Relaxed structures: Fdd2 Sr3As4(110) on I41/amd Mg2NF(001)

1 cell of Sr3As4(110) on 4 of Mg2NF(001), with [001] along [110]; the film is strained by +1.1% and −1.8% in the plane and +0.4% along its normal. The learned potential PET-MAD placed the film on the substrate, for up to three pairs of terminations. DFT then relaxed up to 6 Å on each side of the interface, with the rest of the substrate held and the rest of the film rigid, and the same atoms of each slab alone.

The interface (32 As, 32 F, 64 Mg, 32 N and 24 Sr atoms), relaxed in r2SCAN+rVV10:
184
Lattice="4.1561 4.1561 0 -8.3123 8.3123 0 0 0 56" pbc="T T F"
Mg 2.074 2.078 6.819
Mg -2.082 6.234 6.819
Mg 2.074 6.234 6.819
Mg -2.082 10.39 6.819
F -0.002 2.078 6.88
F -4.158 6.234 6.88
F -0.002 6.234 6.88
F -4.158 10.39 6.88
N -2.082 4.156 7.149
N 2.074 4.156 7.149
N -6.238 8.312 7.149
N -2.082 8.312 7.149
Mg -0.003 4.154 7.407
Mg 4.153 4.154 7.407
Mg -4.159 8.31 7.407
Mg -0.003 8.31 7.407
Mg -2.08 4.155 9.246
Mg 2.076 4.155 9.246
Mg -6.236 8.312 9.246
Mg -2.08 8.312 9.246
N -0.002 4.156 9.622
N 4.155 4.156 9.622
N -4.158 8.312 9.622
N -0.002 8.312 9.622
F 2.077 2.076 9.679
F -2.08 6.233 9.679
F 2.077 6.233 9.679
F -2.079 10.389 9.679
Mg -0.002 2.077 10.011
Mg -4.158 6.234 10.011
Mg -0.002 6.234 10.011
Mg -4.158 10.39 10.011
Mg 0 0 11.753
Mg -4.156 4.156 11.753
Mg 0 4.156 11.753
Mg -4.156 8.312 11.753
N 0 2.078 12.122
F -2.078 4.156 12.122
F 2.078 4.156 12.122
N -4.156 6.234 12.122
N 0 6.234 12.122
F -6.234 8.312 12.122
F -2.078 8.312 12.122
N -4.156 10.39 12.122
Mg -2.078 2.078 12.491
Mg 2.078 2.078 12.491
Mg -6.234 6.234 12.491
Mg -2.078 6.234 12.491
Mg 0 2.078 14.25
Mg -4.156 6.234 14.25
Mg 0 6.234 14.25
Mg -4.156 10.39 14.25
F 0 0 14.619
N -2.078 2.078 14.619
N 2.078 2.078 14.619
F -4.156 4.156 14.619
F 0 4.156 14.619
N -6.234 6.234 14.619
N -2.078 6.234 14.619
F -4.156 8.312 14.619
Mg -2.078 4.156 14.987
Mg 2.078 4.156 14.987
Mg -6.234 8.312 14.987
Mg -2.078 8.312 14.987
Mg -2.078 2.078 16.747
Mg 2.078 2.078 16.747
Mg -6.234 6.234 16.747
Mg -2.078 6.234 16.747
F 0 2.078 17.115
N -2.078 4.156 17.115
N 2.078 4.156 17.115
F -4.156 6.234 17.115
F 0 6.234 17.115
N -6.234 8.312 17.115
N -2.078 8.312 17.115
F -4.156 10.39 17.115
Mg 0 0 17.484
Mg -4.156 4.156 17.484
Mg 0 4.156 17.484
Mg -4.156 8.312 17.484
Mg -2.078 4.156 19.243
Mg 2.078 4.156 19.243
Mg -6.234 8.312 19.243
Mg -2.078 8.312 19.243
N 0 0 19.612
F -2.078 2.078 19.612
F 2.078 2.078 19.612
N -4.156 4.156 19.612
N 0 4.156 19.612
F -6.234 6.234 19.612
F -2.078 6.234 19.612
N -4.156 8.312 19.612
Mg 0 2.078 19.981
Mg -4.156 6.234 19.981
Mg 0 6.234 19.981
Mg -4.156 10.39 19.981
Mg 0.002 4.169 21.738
Mg -4.169 8.301 21.695
Mg -4.147 4.165 21.753
Mg -4.154 12.457 21.812
F -2.052 8.306 21.962
N -0.03 2.128 22.088
F 2.074 4.173 22.106
N -4.145 6.243 22.113
N 0.016 6.24 22.142
F -6.25 8.284 22.124
N -4.148 10.324 22.094
F -2.088 4.171 22.434
Mg -6.229 10.389 22.414
Mg 2.078 6.216 22.492
Mg -2.066 6.325 22.503
Mg -2.088 10.329 22.483
F 4.115 4.158 23.944
Mg 0.023 2.118 24.247
Mg -4.163 6.238 24.237
Mg -0.015 6.267 24.34
Mg -4.168 10.285 24.297
N 2.07 2.069 24.485
F -4.125 4.162 24.626
N -2.096 6.294 24.62
N -2.056 10.357 24.633
Mg -2.099 4.224 24.701
F -0.006 4.179 24.73
N -2.062 2.078 24.762
Mg 2.187 4.078 24.841
Mg -6.434 8.343 24.761
F -4.275 8.274 25.095
Mg -2.108 8.297 25.277
As -4.076 12.124 26.861
Sr -5.288 7.005 27.316
Sr -1.838 1.964 27.419
As 0.045 8.226 28.187
As -2.42 8.503 28.174
As 1.127 1.16 28.419
Sr -1.656 5.775 29.364
Sr -4.676 10.866 29.458
As 1.168 4.746 30.047
As 1.071 7.229 30.284
As -6.154 8.172 30.312
Sr -1.281 9.313 31.131
Sr -0.194 1.964 31.236
As -2.751 6.673 32.217
As -3.384 11.465 32.197
Sr 0.226 5.723 33.069
Sr -4.934 8.822 33.125
As 1.272 2.841 33.996
As -1.194 3.022 34.046
As -1.888 8.082 34.049
Sr 3.899 4.348 35.008
Sr -3.372 5.385 35.013
As -0.686 6.884 35.969
As -5.734 7.597 35.977
As -5.925 10.053 36.03
Sr 0.059 3.83 36.894
Sr -3.025 9.002 36.952
As -2.095 6.018 37.808
As 2.723 5.354 37.959
Sr -6.768 8.561 38.811
Sr 0.541 7.504 38.867
As -1.565 9.835 39.738
As -0.57 2.607 39.791
As -4.032 10.016 39.788
Sr 2.102 4.066 40.755
Sr -3.094 7.186 40.751
As 0.632 1.41 41.711
As -0.26 6.279 41.719
As -0.451 8.735 41.772
Sr -2.779 10.824 42.636
Sr -1.706 3.528 42.694
As 3.38 4.699 43.551
As -4.271 8.192 43.702
Sr -1.318 7.28 44.536
Sr 1.858 2.018 44.612
As -0.229 4.379 45.508
As -3.378 9.64 45.495
As -2.72 4.487 45.644
Sr 2.471 5.781 46.337
Sr -4.887 7.002 46.507
As -2.095 8.554 47.431
As -7.246 9.199 47.527
As 0.721 3.34 47.65
Sr -1.581 5.563 48.23
Sr -4.528 10.501 48.36
As -3.505 7.705 49.216

The strained slab of Fdd2 Sr3As4(110) alone (32 As and 24 Sr atoms), relaxed in r2SCAN+rVV10:
56
Lattice="4.1561 4.1561 0 -8.3123 8.3123 0 0 0 35.84" pbc="T T F"
As -3.933 12.238 6.6
Sr -5.278 7.083 7.429
Sr 2.273 5.854 7.562
As 0.026 8.156 8.137
As 1.116 1.187 8.333
As -2.417 8.53 8.259
Sr -4.594 10.872 9.32
Sr -1.67 5.771 9.442
As 1.181 4.728 10.144
As 1.085 7.218 10.28
As -6.155 8.233 10.318
Sr -1.279 9.323 11.168
Sr -0.165 1.951 11.258
As -2.752 6.679 12.243
As -3.396 11.458 12.167
Sr 0.225 5.729 13.095
Sr -4.935 8.828 13.151
As 1.271 2.847 14.022
As -1.195 3.028 14.072
As -1.889 8.088 14.075
Sr 3.898 4.354 15.034
Sr -3.373 5.391 15.038
As -0.688 6.89 15.995
As -5.736 7.604 16.003
As -5.926 10.06 16.055
Sr 0.058 3.837 16.92
Sr -3.026 9.009 16.978
As -2.096 6.024 17.834
As 2.722 5.361 17.985
Sr -6.769 8.567 18.837
Sr 0.54 7.51 18.893
As -0.571 2.614 19.817
As -1.566 9.841 19.764
As -4.033 10.022 19.814
Sr 2.101 4.073 20.78
Sr -3.095 7.192 20.776
As 0.631 1.416 21.737
As -0.261 6.285 21.745
As -0.452 8.741 21.797
Sr -1.707 3.534 22.72
Sr -2.78 10.83 22.662
As 3.379 4.706 23.576
As -4.272 8.198 23.727
Sr 1.857 2.024 24.638
Sr -1.319 7.287 24.562
As -0.23 4.385 25.533
As -3.379 9.646 25.52
As -2.721 4.494 25.67
Sr 2.471 5.787 26.363
Sr -4.888 7.008 26.533
As -2.096 8.56 27.456
As -7.247 9.205 27.552
As 0.72 3.346 27.676
Sr -1.582 5.569 28.256
Sr -4.529 10.507 28.385
As -3.506 7.711 29.242
